Relaxed structures from a DFT study of the aqueous equilibrium [Sn(OH)6]²⁻ + HF ⇌ [SnF(OH)5]²⁻ + H2O

They can include metastable forms and fragments. Learned potentials proposed many of the starting structures.

A dissolved species (1 F, 5 H, 5 O and 1 Sn atoms, charge -2, singlet), relaxed in B3LYP-D4 in a continuum of water:
12
pbc="F F F"
Sn -0.03 -0.04 0.14
F 1.457 0.058 1.599
O -1.341 -0.821 1.544
O -0.653 1.866 0.69
O 0.484 -2.021 -0.229
O 1.41 0.691 -1.178
O -1.428 -0.023 -1.406
H -1.792 -0.095 2.001
H -0.099 2.523 0.242
H 1.194 -2.04 -0.888
H 2.24 0.797 -0.69
H -1.443 -0.895 -1.826

A dissolved species (1 F, 5 H, 5 O and 1 Sn atoms, charge -2, singlet), relaxed in B3LYP-D4 in a continuum of water:
12
pbc="F F F"
Sn -0.115 -0.002 0.191
F -1.54 1.25 1.033
O 1.283 -1.291 -0.658
O 1.277 1.549 0.314
O 0.439 -0.586 2.101
O -1.512 -1.542 0.17
O -0.795 0.703 -1.653
H -1.995 -1.511 -0.67
H 1.205 2.09 -0.487
H -0.295 0.258 -2.353
H 2.13 -0.827 -0.738
H -0.081 -0.091 2.751

A dissolved species with 12 outer waters (1 F, 29 H, 17 O and 1 Sn atoms, charge -2, singlet), relaxed in B3LYP-D4 in a continuum of water:
48
pbc="F F F"
Sn -0.06 0.316 -0.158
F -1.496 1.314 0.937
O 1.302 -0.724 -1.347
O 1.387 1.606 0.621
O 0.236 -0.943 1.43
O -1.579 -0.891 -0.93
O -0.391 1.697 -1.704
H -1.342 -1.122 -1.849
H 1.247 2.505 0.269
H -0.005 1.353 -2.524
H 2.178 -0.301 -1.308
H -0.018 -0.533 2.283
O -2.265 3.839 0.44
H -2.619 3.609 -0.448
H -1.969 2.956 0.761
O 0.363 4.107 -0.742
H 0.152 3.277 -1.242
H -0.462 4.24 -0.231
O 3.847 -2.004 1.044
H 4.7 -2.444 0.915
H 3.205 -2.518 0.487
O -0.075 -3.573 1.316
H -0.938 -3.644 0.851
H 0.031 -2.584 1.424
O -2.906 2.647 -2.038
H -3.432 1.868 -1.747
H -1.974 2.307 -1.986
O 1.965 -3.218 -0.546
H 1.677 -2.326 -0.879
H 1.246 -3.476 0.078
O -0.299 0.243 3.985
H 0.46 0.858 3.819
H 0.014 -0.36 4.676
O -2.516 -3.233 -0.023
H -2.172 -2.356 -0.357
H -2.687 -3.754 -0.822
O 1.715 1.921 3.232
H 2.593 1.57 3.44
H 1.61 1.794 2.242
O -0.152 -1.438 -3.481
H 0.514 -1.198 -2.783
H -0.041 -2.39 -3.616
O -4.013 0.25 -1.074
H -3.119 -0.192 -1.024
H -4.516 -0.275 -1.714
O 3.8 0.554 -0.154
H 3.832 -0.318 0.299
H 2.973 0.985 0.177
